Relaxed surfaces of AlSnHf2IrPtLi2 (I212121)

Miller indices refer to the conventional cell with roughly a = 6.4 Å, b = 6.4 Å, c = 12.7 Å. A slab's termination, or an adsorbate's site, needn't be the most stable one. Unless it was free, the lattice is the bulk crystal's, which may come from another functional.

A (112) slab (6 Al, 12 Hf, 6 Ir, 12 Li, 6 Pt and 6 Sn atoms), relaxed in r2SCAN with the first 16 atoms held:
48
Lattice="7.7891 0 0 -0.0004 9.0035 0 0 0 25.1659" pbc="T T F"
Hf 7.107 1.126 11.174
Hf 3.242 3.377 11.195
Hf 7.115 5.628 11.18
Hf 3.251 7.879 11.201
Ir 4.559 1.073 12.063
Pt 0.672 3.444 12.051
Ir 4.498 5.681 12.149
Pt 0.595 7.812 12.16
Sn 1.94 1.126 13.03
Sn 5.817 3.377 13.018
Al 1.966 5.628 13.049
Al 5.789 7.879 12.999
Li 7.157 5.689 13.893
Li 3.257 7.828 13.901
Li 7.087 1.066 13.992
Li 3.198 3.428 13.984
Hf 1.918 1.172 7.547
Hf 5.894 3.329 7.547
Hf 1.878 5.571 7.571
Hf 5.849 7.942 7.578
Pt 3.274 7.964 8.416
Ir 7.108 1.18 8.524
Pt 3.194 3.315 8.479
Ir 7.169 5.556 8.484
Al 0.616 3.371 9.237
Al 4.555 1.136 9.287
Sn 4.528 5.63 9.262
Sn 0.641 7.877 9.259
Li 5.854 3.34 10.24
Li 1.972 1.174 10.252
Li 5.8 7.921 10.34
Li 1.908 5.577 10.366
Hf 4.494 1.119 14.897
Hf 0.624 3.391 14.914
Hf 4.52 5.627 14.885
Hf 0.659 7.88 14.917
Ir 1.982 5.556 15.73
Pt 5.876 7.959 15.699
Ir 1.861 1.209 15.835
Pt 5.744 3.284 15.864
Al 7.139 1.146 16.437
Al 3.167 3.363 16.418
Sn 3.235 7.878 16.643
Sn 7.152 5.633 16.662
Li 4.444 1.225 17.703
Li 0.65 3.31 17.723
Li 4.502 5.526 17.736
Li 0.674 7.955 17.782

A (102) slab (10 Al, 20 Hf, 10 Ir, 20 Li, 10 Pt and 10 Sn atoms), relaxed in r2SCAN:
80
Lattice="6.3662 0 0 0 17.9932 0 0 0 24.1026" pbc="T T F"
Li 2.334 5.798 6.094
Li 2.29 14.45 6.112
Li 2.504 1.145 6.171
Li 2.387 10.151 6.21
Sn 1.654 16.834 7.336
Sn 1.642 3.432 7.354
Hf 4.74 3.385 7.631
Hf 4.85 7.862 7.601
Hf 4.778 12.472 7.619
Hf 4.768 16.821 7.577
Pt 6.276 1.12 7.699
Ir 0.074 5.747 7.738
Al 1.538 7.899 7.661
Al 1.538 12.366 7.706
Pt 0.123 10.131 7.758
Ir 0.034 14.558 7.802
Hf 1.768 1.14 9.658
Hf 1.75 5.61 9.709
Hf 1.798 14.609 9.677
Li 0.097 16.88 9.747
Al 4.859 1.152 9.79
Li 0.166 3.319 9.786
Sn 4.849 5.619 9.845
Hf 1.75 10.141 9.8
Li 0.069 12.45 9.842
Ir 3.339 12.425 9.808
Al 4.872 14.595 9.8
Pt 3.405 16.873 9.804
Ir 3.331 3.313 9.858
Li 0.187 7.861 9.921
Pt 3.246 7.883 9.85
Sn 4.862 10.137 9.892
Ir 0.142 1.169 11.935
Li 3.248 1.166 11.932
Al 1.696 3.33 11.977
Hf 4.911 3.346 11.998
Sn 1.693 16.86 12.023
Hf 4.902 16.875 12.011
Pt 0.245 5.617 12.051
Li 3.153 5.617 12.051
Al 1.696 7.905 12.125
Hf 4.911 7.889 12.104
Sn 1.693 12.368 12.079
Hf 4.902 12.353 12.092
Pt 0.032 14.614 12.051
Li 3.347 14.614 12.051
Ir 0.142 10.066 12.167
Li 3.248 10.069 12.171
Sn 4.862 1.098 14.211
Li 0.187 3.373 14.182
Ir 3.331 7.921 14.244
Hf 1.75 1.094 14.302
Pt 3.246 3.352 14.252
Sn 4.849 5.616 14.257
Li 0.166 7.916 14.317
Al 4.859 10.082 14.313
Pt 3.405 12.355 14.298
Al 4.872 14.633 14.303
Li 0.069 16.778 14.261
Ir 3.339 16.803 14.294
Hf 1.75 5.625 14.394
Hf 1.768 10.094 14.445
Li 0.097 12.348 14.356
Hf 1.798 14.619 14.425
Pt 0.123 1.104 16.345
Ir 0.034 14.67 16.301
Al 1.538 3.336 16.441
Ir 0.074 5.487 16.365
Pt 6.276 10.115 16.403
Al 1.538 16.862 16.396
Hf 4.85 3.373 16.501
Hf 4.74 7.85 16.472
Hf 4.768 12.407 16.526
Hf 4.778 16.756 16.484
Sn 1.642 7.803 16.749
Sn 1.654 12.394 16.766
Li 2.387 1.083 17.893
Li 2.504 10.09 17.932
Li 2.334 5.437 18.008
Li 2.29 14.778 17.99

A (112) slab (6 Al, 12 Hf, 6 Ir, 12 Li, 6 Pt and 6 Sn atoms), relaxed in r2SCAN with the first 20 atoms held:
48
Lattice="7.7891 0 0 -0.0004 9.0035 0 0 0 26.0132" pbc="T T F"
Li 7.174 1.186 11.075
Li 3.273 3.325 11.083
Li 7.103 5.567 11.174
Li 3.214 7.929 11.166
Hf 4.522 1.126 12.029
Hf 4.53 5.627 12.035
Hf 0.657 3.376 12.05
Hf 0.665 7.878 12.056
Ir 1.974 1.073 12.918
Pt 5.876 3.443 12.907
Ir 1.912 5.68 13.004
Pt 5.799 7.812 13.015
Sn 7.143 1.126 13.886
Sn 3.231 3.377 13.873
Al 7.17 5.627 13.905
Al 3.204 7.878 13.854
Li 4.572 5.688 14.748
Li 4.502 1.065 14.847
Li 0.613 3.428 14.84
Li 0.671 7.827 14.756
Li 1.899 1.125 7.584
Hf 6.97 1.178 8.383
Hf 3.365 3.425 8.405
Hf 7.093 5.567 8.389
Hf 3.328 7.824 8.434
Pt 0.694 7.972 9.201
Ir 4.474 1.178 9.333
Pt 0.597 3.288 9.274
Ir 4.625 5.57 9.338
Al 5.824 3.37 10.131
Sn 1.938 5.621 10.137
Sn 5.864 7.891 10.138
Al 1.96 1.129 10.211
Hf 1.91 1.118 15.76
Hf 5.835 3.379 15.773
Hf 1.927 5.624 15.808
Hf 5.858 7.884 15.776
Ir 7.139 5.566 16.565
Pt 3.296 7.968 16.553
Ir 7.084 1.197 16.707
Pt 3.185 3.273 16.668
Al 4.561 1.142 17.287
Al 0.609 3.404 17.282
Sn 4.517 5.625 17.463
Sn 0.659 7.836 17.478
Li 1.887 1.225 18.553
Li 5.852 3.3 18.575
Li 5.87 7.959 18.628

A (101) slab (8 Al, 16 Hf, 8 Ir, 16 Li, 8 Pt and 8 Sn atoms), relaxed in r2SCAN:
64
Lattice="6.3662 0 0 0 14.218 0 0 0 26.3854" pbc="T T F"
Li 3.278 1.221 7.224
Li 2.045 10.096 7.38
Li 5.474 3.122 7.527
Pt 6.249 0.56 7.819
Sn 1.747 12.784 7.97
Sn 4.671 5.794 8.083
Hf 4.754 12.665 8.317
Hf 1.388 5.301 8.383
Ir 3.192 3.597 9.129
Ir 0.085 10.68 9.144
Hf 4.884 8.63 9.536
Hf 1.568 1.573 9.605
Al 4.762 1.464 9.651
Al 1.581 8.599 9.743
Li 3.182 6.41 10.325
Li 0.106 13.484 10.312
Pt 0.213 6.457 10.378
Pt 3.364 13.549 10.373
Hf 1.826 11.324 10.904
Hf 4.961 4.254 10.963
Al 4.885 11.338 11.041
Al 1.697 4.225 11.133
Ir 0.094 2.183 11.737
Li 3.276 2.172 11.711
Ir 3.335 9.233 11.659
Li 0.065 9.317 11.725
Hf 4.878 0.011 12.471
Hf 1.698 7.128 12.508
Sn 4.883 7.094 12.511
Sn 1.667 14.213 12.48
Li 0.144 4.962 13.231
Pt 3.198 4.983 13.206
Pt 0.015 12.067 13.18
Li 3.327 12.089 13.155
Hf 1.695 2.821 13.915
Sn 4.85 2.837 13.906
Hf 4.881 9.922 13.877
Sn 1.7 9.956 13.874
Ir 3.277 0.65 14.648
Li 0.093 0.661 14.675
Li 3.248 7.734 14.661
Ir 0.152 7.817 14.726
Al 1.702 5.712 15.345
Al 4.88 12.826 15.252
Hf 1.778 12.796 15.423
Hf 5.009 5.727 15.482
Pt 0.181 3.502 16.012
Pt 3.397 10.593 16.007
Li 3.289 3.567 16.073
Li 6.365 10.641 16.06
Al 4.764 8.451 16.642
Al 1.579 1.368 16.735
Hf 4.751 1.259 16.78
Hf 1.701 8.421 16.849
Ir 3.268 6.37 17.241
Ir 0.009 13.454 17.256
Hf 4.571 11.749 18.003
Hf 1.571 4.386 18.068
Sn 1.488 11.257 18.302
Sn 4.93 4.266 18.416
Pt 3.066 2.272 18.566
Li 2.291 13.929 18.858
Li 5.228 6.955 19.005
Li 0.095 1.612 19.162

A (110) slab (6 Al, 12 Hf, 6 Ir, 12 Li, 6 Pt and 6 Sn atoms), relaxed in r2SCAN with the first 16 atoms held:
48
Lattice="7.7891 0 0 -2.5855 7.3475 0 0 0 26.3817" pbc="T T F"
Pt 1.99 2.81 12.002
Li -0.672 4.551 12.017
Li 4.575 0.96 12.119
Hf 7.124 1.851 12.068
Al 4.585 3.649 12.068
Hf 1.945 5.518 12.068
Pt 4.515 6.375 12.135
Sn -0.629 7.341 12.068
Al 5.806 0.026 14.319
Hf 3.268 1.824 14.319
Ir 5.816 2.712 14.266
Sn 0.646 3.68 14.319
Li 3.288 4.642 14.259
Hf -1.928 5.503 14.319
Li 0.616 0.869 14.38
Ir 0.69 6.473 14.372
Li -1.364 5.287 6.134
Li 3.661 1.396 6.152
Sn 4.524 3.704 7.432
Hf 7.058 1.963 7.636
Hf 1.797 5.584 7.627
Al 1.853 0.084 7.678
Pt 4.547 6.543 7.706
Pt 1.822 2.805 7.789
Hf 3.303 1.823 9.746
Hf -1.881 5.46 9.715
Sn 5.782 0.039 9.835
Li 0.658 0.983 9.833
Al 0.588 3.732 9.818
Li 3.25 4.55 9.85
Ir 0.647 6.374 9.804
Ir 5.903 2.784 9.897
Li 4.558 0.882 16.543
Pt 4.603 6.474 16.486
Pt 1.935 2.688 16.611
Sn 4.516 3.697 16.551
Li -0.651 4.647 16.554
Hf 1.97 5.52 16.617
Al -0.621 7.339 16.555
Hf -0.621 1.813 16.662
Ir 5.868 2.835 18.647
Ir 0.584 6.437 18.587
Hf 3.173 1.824 18.782
Al 0.492 3.797 18.756
Hf -1.953 5.591 18.786
Sn 5.815 0.033 19.017
Li 0.006 1.532 20.227
Li 2.511 4.982 20.169

A (012) slab (10 Al, 20 Hf, 10 Ir, 20 Li, 10 Pt and 10 Sn atoms), relaxed in r2SCAN:
80
Lattice="6.3667 0 0 0 17.9925 0 0 0 24.1294" pbc="T T F"
Li 0.644 4.501 6.033
Li 0.646 13.494 6.095
Li 0.877 17.808 6.237
Li 0.903 9.126 6.272
Sn 0.078 2.215 7.352
Sn 0.058 6.76 7.394
Hf 3.204 2.301 7.61
Hf 3.157 6.7 7.617
Hf 3.211 11.267 7.61
Hf 3.227 15.65 7.649
Al 6.305 11.291 7.656
Al 6.326 15.671 7.718
Pt 4.839 17.877 7.697
Ir 4.733 4.472 7.754
Pt 4.769 9.074 7.773
Ir 4.898 13.474 7.828
Hf 0.182 4.516 9.636
Hf 0.199 8.979 9.71
Li 4.957 2.322 9.824
Al 3.271 4.526 9.763
Li 4.864 6.733 9.76
Ir 1.813 6.755 9.831
Al 3.281 8.961 9.844
Pt 1.747 11.169 9.808
Hf 0.17 13.497 9.792
Hf 0.153 17.981 9.754
Sn 3.262 17.984 9.848
Pt 1.726 2.312 9.872
Li 4.857 11.161 9.853
Sn 3.264 13.496 9.919
Ir 1.676 15.745 9.866
Li 4.946 15.744 9.918
Li 1.649 4.445 11.93
Pt 4.926 4.434 11.934
Hf 3.316 2.244 12.029
Sn 0.102 6.773 12.022
Hf 3.316 6.771 12.016
Li 1.587 0.007 12.065
Ir 4.993 0.007 12.065
Al 0.107 2.223 12.05
Li 1.745 9.003 12.065
Ir 4.826 9.003 12.065
Sn 0.102 11.233 12.107
Hf 3.316 11.235 12.113
Al 0.107 15.783 12.079
Hf 3.316 15.762 12.1
Li 1.649 13.561 12.199
Pt 4.926 13.572 12.195
Li 4.946 2.262 14.212
Sn 3.264 4.51 14.21
Sn 3.262 0.022 14.281
Ir 1.676 2.261 14.264
Hf 0.17 4.509 14.337
Pt 1.747 6.837 14.322
Li 4.857 6.846 14.276
Al 3.281 9.045 14.285
Ir 1.813 11.252 14.298
Pt 1.726 15.694 14.258
Li 4.957 15.685 14.305
Hf 0.153 0.025 14.375
Hf 0.199 9.028 14.419
Li 4.864 11.273 14.37
Al 3.271 13.48 14.366
Hf 0.182 13.491 14.494
Ir 4.898 4.533 16.302
Pt 4.839 0.129 16.432
Al 6.326 2.335 16.411
Pt 4.769 8.933 16.356
Ir 4.733 13.534 16.375
Hf 3.227 2.356 16.481
Hf 3.211 6.739 16.519
Al 6.305 6.715 16.474
Hf 3.157 11.306 16.512
Hf 3.204 15.705 16.52
Sn 0.058 11.246 16.736
Sn 0.078 15.791 16.777
Li 0.877 0.199 17.892
Li 0.903 8.88 17.857
Li 0.646 4.512 18.035
Li 0.644 13.505 18.097

A (103) slab (12 Al, 24 Hf, 12 Ir, 24 Li, 12 Pt and 12 Sn atoms), relaxed in r2SCAN:
96
Lattice="6.3662 0 0 0 22.9441 0 0 0 25.583" pbc="T T F"
Li 5.525 8.599 6.907
Li 2.397 20.152 6.852
Li 5.879 2.969 7.094
Pt 3.366 4.286 7.759
Li 5.639 13.033 7.816
Li 2.881 1.576 7.951
Hf 4.636 17.934 8.048
Al 4.821 6.227 8.097
Hf 1.525 6.355 8.063
Al 1.692 17.915 8.123
Ir 3.219 8.3 8.627
Ir 0.021 19.747 8.622
Sn 1.64 22.072 8.638
Sn 4.868 10.586 8.655
Hf 4.738 21.969 8.831
Hf 1.601 10.526 8.853
Pt 6.239 1.239 9.357
Pt 3.163 12.704 9.443
Sn 4.897 15.028 9.554
Sn 1.565 3.494 9.657
Hf 4.779 3.485 9.776
Hf 1.649 14.892 9.755
Ir 3.236 17.231 10.089
Li 0.082 17.279 10.111
Ir 0.106 5.792 10.166
Li 3.228 5.82 10.164
Hf 4.959 7.967 10.504
Al 1.682 7.934 10.601
Hf 1.74 19.446 10.561
Al 4.852 19.397 10.615
Li 3.266 10.178 11.015
Li 0.033 21.667 10.985
Pt 0.241 10.141 11.074
Pt 3.384 21.611 11.054
Hf 1.727 0.905 11.382
Hf 4.987 12.383 11.397
Al 4.815 0.91 11.485
Al 1.693 12.373 11.509
Li 3.327 14.468 11.936
Li 0.08 2.999 11.996
Ir 3.27 3.022 12.011
Ir 0.169 14.5 11.972
Hf 4.89 16.735 12.322
Sn 1.69 16.76 12.348
Hf 1.688 5.268 12.351
Sn 4.843 5.286 12.363
Li 0.17 7.502 12.766
Pt 3.183 7.507 12.793
Pt 0 18.959 12.79
Li 3.353 18.964 12.817
Sn 4.874 9.706 13.235
Sn 1.66 21.18 13.22
Hf 4.871 21.198 13.232
Hf 1.706 9.731 13.261
Ir 0.087 0.5 13.572
Li 3.263 0.523 13.587
Li 0.143 11.998 13.647
Ir 3.352 11.966 13.611
Al 1.632 2.612 14.098
Al 4.876 14.093 14.074
Hf 4.91 2.617 14.201
Hf 1.804 14.083 14.186
Pt 0.201 4.855 14.529
Pt 3.424 16.325 14.509
Li 3.216 4.799 14.598
Li 0.082 16.288 14.568
Hf 4.923 7.02 15.022
Al 1.669 7.069 14.968
Al 4.866 18.532 14.982
Hf 1.776 18.499 15.079
Li 0.045 20.646 15.419
Ir 3.289 20.674 15.417
Ir 0.053 9.235 15.494
Li 3.265 9.187 15.472
Hf 1.596 0.037 15.807
Hf 4.832 11.574 15.828
Sn 4.748 0.028 15.925
Sn 1.714 11.438 16.029
Pt 6.346 13.762 16.14
Pt 3.056 2.283 16.226
Hf 4.785 15.94 16.73
Hf 1.555 4.497 16.752
Sn 4.823 4.394 16.945
Sn 1.685 15.88 16.928
Ir 3.204 6.72 16.961
Ir 0.036 18.166 16.956
Hf 1.453 8.532 17.535
Al 4.875 8.551 17.46
Hf 4.708 20.111 17.52
Al 1.638 20.239 17.486
Li 6.065 1.946 17.632
Li 2.456 13.433 17.767
Pt 0.183 22.18 17.824
Li 2.696 0.553 18.489
Li 5.58 6.314 18.731
Li 2.342 17.867 18.676
